Relaxed structures from a DFT study of these cases:
- HfCl4 adsorbed on a full inhibitor layer of benzaldehyde (bound by benzaldehyde → C7H5O* + ½ H2; 2.0 per nm²) on bare W(110)
- the reaction HfCl4 → HfCl3* + Cl* at a full inhibitor layer of benzaldehyde (bound by benzaldehyde → C7H5O* + ½ H2; 2.0 per nm²) on bare W(110)
- HfCl4 adsorbed on a full inhibitor layer of benzaldehyde (bound by benzaldehyde → C7H5O* + ½ H2; 2.0 per nm²), less one molecule per cell, on bare W(110)
- the reaction HfCl4 → HfCl3* + Cl* at a full inhibitor layer of benzaldehyde (bound by benzaldehyde → C7H5O* + ½ H2; 2.0 per nm²), less one molecule per cell, on bare W(110)

They can include metastable forms and reference structures, such as a clean host or a free molecule. Learned potentials proposed many of the starting structures, and made any amorphous part.

A slab (C14Cl4H10HfO2W84), relaxed in r2SCAN+rVV10 with the first 42 atoms held:
115
Lattice="12.9382 0 0 -5.9863 11.47 0 0 0 25" pbc="T T F"
W 3.862 0.273 6
W 11.586 0.819 6
W 6.373 1.365 6
W 1.159 1.912 6
W 8.883 2.458 6
W 3.669 3.004 6
W -1.545 3.55 6
W 6.179 4.096 6
W 0.965 4.643 6
W 8.69 5.189 6
W 3.476 5.735 6
W -1.738 6.281 6
W 5.986 6.827 6
W 0.772 7.374 6
W 8.497 7.92 6
W 3.283 8.466 6
W -1.931 9.012 6
W 5.793 9.558 6
W 0.579 10.104 6
W -4.635 10.651 6
W 3.09 11.197 6
W 0 0 8.235
W 7.724 0.546 8.235
W 2.51 1.092 8.235
W 10.235 1.639 8.235
W 5.021 2.185 8.235
W -0.193 2.731 8.235
W 7.531 3.277 8.235
W 2.317 3.823 8.235
W 10.042 4.37 8.235
W 4.828 4.916 8.235
W -0.386 5.462 8.235
W 7.338 6.008 8.235
W 2.124 6.554 8.235
W -3.09 7.101 8.235
W 4.635 7.647 8.235
W -0.579 8.193 8.235
W 7.145 8.739 8.235
W 1.931 9.285 8.235
W -3.283 9.832 8.235
W 4.441 10.378 8.235
W -0.772 10.924 8.235
W 5.805 9.561 10.44
W -4.655 10.67 10.444
W 3.857 0.259 10.461
W 11.581 0.815 10.457
W 6.383 1.386 10.472
W 1.153 1.92 10.472
W 8.882 2.458 10.482
W 3.675 2.987 10.478
W -1.529 3.561 10.49
W 6.177 4.097 10.467
W 0.977 4.661 10.465
W 8.685 5.177 10.474
W 3.484 5.728 10.471
W -1.728 6.284 10.502
W 5.982 6.823 10.457
W 0.778 7.359 10.46
W 8.505 7.925 10.457
W 3.286 8.47 10.47
W -1.922 8.986 10.457
W 0.586 10.099 10.491
W 3.1 11.213 10.509
W 4.999 2.184 12.595
W -0.1 2.755 12.636
W 4.872 4.97 12.636
W 7.347 6.043 12.592
W 4.62 7.672 12.616
W 7.113 8.685 12.613
W -3.317 9.83 12.603
W -0.823 11.005 12.573
W 7.724 0.535 12.745
W 10.361 1.695 12.686
W 2.366 3.799 12.654
W 10.003 4.369 12.716
W -0.4 5.48 12.726
W 2.128 6.588 12.682
W -3.155 7.073 12.678
W -0.596 8.242 12.747
W 1.855 9.237 12.667
W 4.427 10.364 12.71
W -5.976 11.466 12.675
W 2.489 1.069 12.799
W 7.538 3.26 12.777
C -2.571 8.378 14.29
C 3.075 11.005 14.274
O 1.818 10.432 14.381
C -4.778 9.582 14.525
O -1.228 8.447 14.605
C 9.016 0.922 14.73
Cl 4.024 3.831 14.715
H 7.669 8.605 14.748
C -3.336 9.56 14.743
C -2.691 10.859 14.713
C 10.22 3.067 14.828
C 8.959 3.789 14.831
C -5.581 10.775 14.823
C 1.1 0.553 14.894
C 2.554 0.637 14.939
C 7.747 1.631 14.865
C 10.265 1.632 14.873
C 7.71 3.068 14.994
H -1.626 10.879 14.975
Hf 1.375 4.712 15.07
H 6.89 1.081 15.235
H -1.857 3.579 15.231
H 8.972 4.802 15.22
H 0.577 1.396 15.329
Cl -0.79 5.687 15.295
Cl 2.494 6.849 15.264
H 11.082 1.134 15.376
H 6.452 10.641 15.405
H 2.988 1.396 15.579
H 6.916 3.527 15.57
Cl 1.282 3.275 16.961

A slab (C14Cl4H10HfO2W84), relaxed in r2SCAN+rVV10 with the first 42 atoms held:
115
Lattice="12.9382 0 0 -5.9863 11.47 0 0 0 25" pbc="T T F"
W 3.862 0.273 6
W 11.586 0.819 6
W 6.373 1.365 6
W 1.159 1.912 6
W 8.883 2.458 6
W 3.669 3.004 6
W -1.545 3.55 6
W 6.179 4.096 6
W 0.965 4.643 6
W 8.69 5.189 6
W 3.476 5.735 6
W -1.738 6.281 6
W 5.986 6.827 6
W 0.772 7.374 6
W 8.497 7.92 6
W 3.283 8.466 6
W -1.931 9.012 6
W 5.793 9.558 6
W 0.579 10.104 6
W -4.635 10.651 6
W 3.09 11.197 6
W 0 0 8.235
W 7.724 0.546 8.235
W 2.51 1.092 8.235
W 10.235 1.639 8.235
W 5.021 2.185 8.235
W -0.193 2.731 8.235
W 7.531 3.277 8.235
W 2.317 3.823 8.235
W 10.042 4.37 8.235
W 4.828 4.916 8.235
W -0.386 5.462 8.235
W 7.338 6.008 8.235
W 2.124 6.554 8.235
W -3.09 7.101 8.235
W 4.635 7.647 8.235
W -0.579 8.193 8.235
W 7.145 8.739 8.235
W 1.931 9.285 8.235
W -3.283 9.832 8.235
W 4.441 10.378 8.235
W -0.772 10.924 8.235
W 5.806 9.556 10.44
W -4.653 10.672 10.447
W 3.857 0.257 10.465
W 11.581 0.815 10.455
W 6.38 1.386 10.464
W 1.148 1.917 10.467
W 8.88 2.458 10.479
W 3.659 3 10.485
W -1.538 3.549 10.469
W 6.18 4.093 10.46
W 0.979 4.663 10.468
W 8.68 5.178 10.482
W 3.486 5.748 10.493
W -1.727 6.285 10.487
W 5.983 6.816 10.472
W 0.792 7.376 10.45
W 8.509 7.924 10.457
W 3.281 8.469 10.485
W -1.917 8.985 10.463
W 0.581 10.097 10.494
W 3.096 11.214 10.502
W 5.007 2.175 12.584
W -0.119 2.739 12.591
W 2.35 3.807 12.646
W -0.385 5.45 12.585
W 7.342 6.052 12.621
W 7.155 8.695 12.583
W -3.291 9.83 12.61
W -0.823 10.995 12.582
W 7.717 0.555 12.731
W 10.344 1.713 12.689
W 10.03 4.379 12.717
W 4.874 4.954 12.672
W 2.105 6.61 12.722
W -3.138 7.061 12.693
W 4.612 7.696 12.718
W 1.852 9.24 12.678
W 4.425 10.411 12.67
W -5.967 11.463 12.698
W 2.497 1.09 12.783
W 7.536 3.273 12.767
W -0.586 8.213 12.774
C -2.571 8.354 14.306
C 3.129 11.099 14.251
O 1.897 10.479 14.374
C -4.754 9.612 14.527
O -1.229 8.358 14.637
C 9.043 1.006 14.731
Cl 3.977 3.628 14.735
H 7.682 8.644 14.749
C -3.31 9.558 14.749
C -2.643 10.847 14.69
C -5.539 10.818 14.842
C 1.166 0.585 14.917
C 2.62 0.641 14.922
C 7.753 1.681 14.851
C 10.273 1.751 14.884
C 10.188 3.193 14.86
C 8.909 3.869 14.856
C 7.681 3.114 14.988
H -1.576 10.857 14.957
H 6.91 1.109 15.219
H -1.896 3.739 15.248
H 8.88 4.886 15.231
Hf 4.163 6.127 15.169
Cl 4.841 8.433 15.258
H 11.102 1.261 15.374
H 0.662 1.442 15.354
Cl 1.777 6.373 15.36
H 6.506 10.694 15.443
H 3.08 1.379 15.567
H 6.871 3.56 15.553
Cl 5.688 5.562 16.915

A slab (C14Cl4H10HfO2W84), relaxed in r2SCAN+rVV10 with the first 42 atoms held:
115
Lattice="12.9382 0 0 -5.9863 11.47 0 0 0 25" pbc="T T F"
W 3.862 0.273 6
W 11.586 0.819 6
W 6.373 1.365 6
W 1.159 1.912 6
W 8.883 2.458 6
W 3.669 3.004 6
W -1.545 3.55 6
W 6.179 4.096 6
W 0.965 4.643 6
W 8.69 5.189 6
W 3.476 5.735 6
W -1.738 6.281 6
W 5.986 6.827 6
W 0.772 7.374 6
W 8.497 7.92 6
W 3.283 8.466 6
W -1.931 9.012 6
W 5.793 9.558 6
W 0.579 10.104 6
W -4.635 10.651 6
W 3.09 11.197 6
W 0 0 8.235
W 7.724 0.546 8.235
W 2.51 1.092 8.235
W 10.235 1.639 8.235
W 5.021 2.185 8.235
W -0.193 2.731 8.235
W 7.531 3.277 8.235
W 2.317 3.823 8.235
W 10.042 4.37 8.235
W 4.828 4.916 8.235
W -0.386 5.462 8.235
W 7.338 6.008 8.235
W 2.124 6.554 8.235
W -3.09 7.101 8.235
W 4.635 7.647 8.235
W -0.579 8.193 8.235
W 7.145 8.739 8.235
W 1.931 9.285 8.235
W -3.283 9.832 8.235
W 4.441 10.378 8.235
W -0.772 10.924 8.235
W 0.783 7.373 10.449
W 5.805 9.558 10.432
W -4.653 10.673 10.445
W 3.854 0.26 10.466
W 11.582 0.81 10.457
W 6.379 1.388 10.468
W 1.149 1.916 10.464
W 8.885 2.457 10.484
W 3.669 3 10.481
W -1.532 3.547 10.47
W 6.2 4.111 10.477
W 0.99 4.669 10.483
W 8.687 5.171 10.499
W 3.485 5.748 10.465
W -1.729 6.287 10.491
W 5.996 6.803 10.453
W 8.497 7.908 10.473
W 3.261 8.473 10.453
W -1.925 8.99 10.459
W 0.574 10.099 10.496
W 3.098 11.213 10.504
W 5.023 2.191 12.585
W -0.124 2.74 12.593
W 2.332 3.831 12.615
W 4.829 4.897 12.643
W -0.382 5.47 12.587
W 4.587 7.688 12.584
W 7.092 8.714 12.597
W -3.309 9.841 12.603
W -0.827 10.997 12.579
W 7.727 0.539 12.745
W 10.362 1.686 12.68
W 10.049 4.38 12.712
W -3.146 7.074 12.687
W 1.847 9.225 12.667
W 4.435 10.367 12.707
W -5.961 11.468 12.706
W 2.518 1.13 12.782
W 7.559 3.256 12.77
W 7.299 6.068 12.766
W 2.135 6.615 12.779
W -0.606 8.216 12.781
C -2.597 8.381 14.304
C 3.105 11.021 14.267
O 1.849 10.45 14.368
C -4.771 9.671 14.535
O -1.255 8.376 14.638
C 9.062 0.934 14.727
C -3.325 9.596 14.742
C -2.642 10.881 14.671
C 9.059 3.79 14.828
H 7.635 8.733 14.785
C 1.193 0.648 14.934
C 2.646 0.686 14.926
C 10.321 1.624 14.88
C 7.8 1.659 14.859
C 10.305 3.057 14.853
C -5.529 10.892 14.855
H -1.571 10.873 14.927
C 7.792 3.094 14.987
Cl 4.428 4.247 15.124
Hf 4.613 6.776 15.123
H 6.94 1.122 15.247
H -1.756 3.572 15.229
H 9.083 4.803 15.21
H 11.14 1.092 15.343
Cl 7.087 6.263 15.321
Cl 2.118 6.6 15.325
H 0.7 1.513 15.367
H 3.132 1.434 15.542
H 6.514 10.768 15.455
H 7.017 3.57 15.572
Cl 4.812 8.58 16.634

A slab (C14H10O2W84), relaxed in r2SCAN+rVV10 with the first 42 atoms held:
110
Lattice="12.9382 0 0 -5.9863 11.47 0 0 0 22.5" pbc="T T F"
W 3.862 0.273 6
W 11.586 0.819 6
W 6.373 1.365 6
W 1.159 1.912 6
W 8.883 2.458 6
W 3.669 3.004 6
W -1.545 3.55 6
W 6.179 4.096 6
W 0.965 4.643 6
W 8.69 5.189 6
W 3.476 5.735 6
W -1.738 6.281 6
W 5.986 6.827 6
W 0.772 7.374 6
W 8.497 7.92 6
W 3.283 8.466 6
W -1.931 9.012 6
W 5.793 9.558 6
W 0.579 10.104 6
W -4.635 10.651 6
W 3.09 11.197 6
W 0 0 8.235
W 7.724 0.546 8.235
W 2.51 1.092 8.235
W 10.235 1.639 8.235
W 5.021 2.185 8.235
W -0.193 2.731 8.235
W 7.531 3.277 8.235
W 2.317 3.823 8.235
W 10.042 4.37 8.235
W 4.828 4.916 8.235
W -0.386 5.462 8.235
W 7.338 6.008 8.235
W 2.124 6.554 8.235
W -3.09 7.101 8.235
W 4.635 7.647 8.235
W -0.579 8.193 8.235
W 7.145 8.739 8.235
W 1.931 9.285 8.235
W -3.283 9.832 8.235
W 4.441 10.378 8.235
W -0.772 10.924 8.235
W 11.582 0.809 10.447
W 5.814 9.554 10.447
W -4.64 10.67 10.448
W 3.855 0.258 10.471
W 6.371 1.399 10.459
W 1.14 1.917 10.473
W 8.879 2.46 10.489
W 3.652 3.005 10.475
W -1.554 3.539 10.477
W 6.173 4.104 10.454
W 0.971 4.649 10.471
W 8.676 5.172 10.491
W 3.484 5.747 10.471
W -1.724 6.281 10.504
W 5.987 6.831 10.463
W 0.799 7.382 10.457
W 8.516 7.923 10.467
W 3.292 8.486 10.494
W -1.907 8.985 10.469
W 0.584 10.103 10.506
W 3.091 11.204 10.497
W 10.264 1.62 12.632
W 4.996 2.232 12.583
W -0.171 2.74 12.602
W 2.328 3.861 12.628
W 4.835 4.933 12.616
W -0.362 5.467 12.605
W 7.345 6.044 12.611
W 2.12 6.597 12.63
W 4.628 7.659 12.642
W 7.134 8.681 12.614
W -3.276 9.84 12.608
W -0.813 11.016 12.6
W 7.62 0.623 12.712
W -3.134 7.062 12.7
W 1.912 9.282 12.702
W 4.535 10.376 12.695
W -5.935 11.464 12.694
W 2.518 1.158 12.785
W 7.52 3.294 12.812
W 10.065 4.375 12.788
W -0.537 8.23 12.824
O 2.251 10.774 14.223
C 3.521 11.462 14.235
C -2.588 8.368 14.308
C -4.753 9.67 14.519
O -1.247 8.364 14.653
H 7.644 8.717 14.742
C -3.31 9.581 14.749
C -2.615 10.859 14.678
C 9.348 1.333 14.783
C 7.959 1.859 14.774
C -5.507 10.894 14.845
C 2.673 0.663 14.932
C 10.437 2.253 14.884
H -1.545 10.847 14.939
C 1.23 0.638 14.956
C 7.714 3.266 15.028
C 10.177 3.694 15.022
C 8.836 4.154 15.061
H 7.196 1.193 15.173
H 11.395 1.875 15.222
H 0.745 1.506 15.387
H 8.659 5.176 15.373
H 6.52 10.789 15.423
H 3.172 1.425 15.52
H 6.803 3.566 15.526
H -2.003 4.314 15.482

A slab (C14Cl4H10HfO2W84), relaxed in r2SCAN+rVV10 with the first 42 atoms held:
115
Lattice="12.9382 0 0 -5.9863 11.47 0 0 0 25" pbc="T T F"
W 3.862 0.273 6
W 11.586 0.819 6
W 6.373 1.365 6
W 1.159 1.912 6
W 8.883 2.458 6
W 3.669 3.004 6
W -1.545 3.55 6
W 6.179 4.096 6
W 0.965 4.643 6
W 8.69 5.189 6
W 3.476 5.735 6
W -1.738 6.281 6
W 5.986 6.827 6
W 0.772 7.374 6
W 8.497 7.92 6
W 3.283 8.466 6
W -1.931 9.012 6
W 5.793 9.558 6
W 0.579 10.104 6
W -4.635 10.651 6
W 3.09 11.197 6
W 0 0 8.235
W 7.724 0.546 8.235
W 2.51 1.092 8.235
W 10.235 1.639 8.235
W 5.021 2.185 8.235
W -0.193 2.731 8.235
W 7.531 3.277 8.235
W 2.317 3.823 8.235
W 10.042 4.37 8.235
W 4.828 4.916 8.235
W -0.386 5.462 8.235
W 7.338 6.008 8.235
W 2.124 6.554 8.235
W -3.09 7.101 8.235
W 4.635 7.647 8.235
W -0.579 8.193 8.235
W 7.145 8.739 8.235
W 1.931 9.285 8.235
W -3.283 9.832 8.235
W 4.441 10.378 8.235
W -0.772 10.924 8.235
W 0.778 7.379 10.419
W 5.807 9.556 10.449
W -4.647 10.673 10.448
W 3.856 0.261 10.467
W 11.58 0.817 10.452
W 6.379 1.385 10.47
W 1.155 1.913 10.464
W 8.875 2.459 10.473
W 3.671 3.006 10.487
W -1.543 3.556 10.477
W 6.18 4.097 10.473
W 0.981 4.649 10.478
W 8.677 5.178 10.48
W 3.504 5.739 10.466
W -1.728 6.287 10.493
W 5.977 6.815 10.476
W 8.507 7.928 10.459
W 3.292 8.481 10.478
W -1.919 8.989 10.47
W 0.582 10.1 10.497
W 3.094 11.214 10.507
W 4.999 2.194 12.592
W -0.178 2.69 12.583
W -0.354 5.49 12.645
W 7.339 6.055 12.593
W 2.103 6.63 12.588
W 7.147 8.703 12.59
W -3.284 9.831 12.611
W -0.815 10.994 12.585
W 0.031 0 12.71
W 7.723 0.548 12.742
W 2.528 1.132 12.749
W 10.329 1.711 12.706
W 2.316 3.904 12.674
W 10.003 4.381 12.697
W 4.818 4.915 12.718
W -3.148 7.074 12.695
W 4.624 7.693 12.728
W 1.861 9.238 12.699
W 4.445 10.413 12.674
W 7.511 3.268 12.77
W -0.564 8.178 12.808
C -2.584 8.363 14.313
C 3.154 11.083 14.275
O 1.916 10.476 14.392
C -4.747 9.652 14.531
Cl 0.507 3.938 14.606
O -1.238 8.372 14.638
C 9.054 0.995 14.745
C -2.61 10.856 14.668
C 10.166 3.205 14.831
C 8.877 3.866 14.829
H 7.668 8.695 14.755
C -3.302 9.578 14.751
C 2.676 0.66 14.917
C 7.757 1.656 14.861
C 10.27 1.765 14.89
H -1.539 10.844 14.928
C -5.502 10.875 14.855
C 1.233 0.622 14.952
C 7.667 3.088 14.989
Hf 3.087 6.306 15.087
H 6.922 1.077 15.242
H -1.934 3.769 15.221
H 8.842 4.881 15.206
Cl 4.585 4.436 15.343
Cl 4.737 8.041 15.325
H 11.115 1.3 15.378
H 0.74 1.478 15.391
H 3.169 1.415 15.52
H 6.537 10.769 15.453
H 6.862 3.516 15.567
Cl 1.477 6.615 16.759
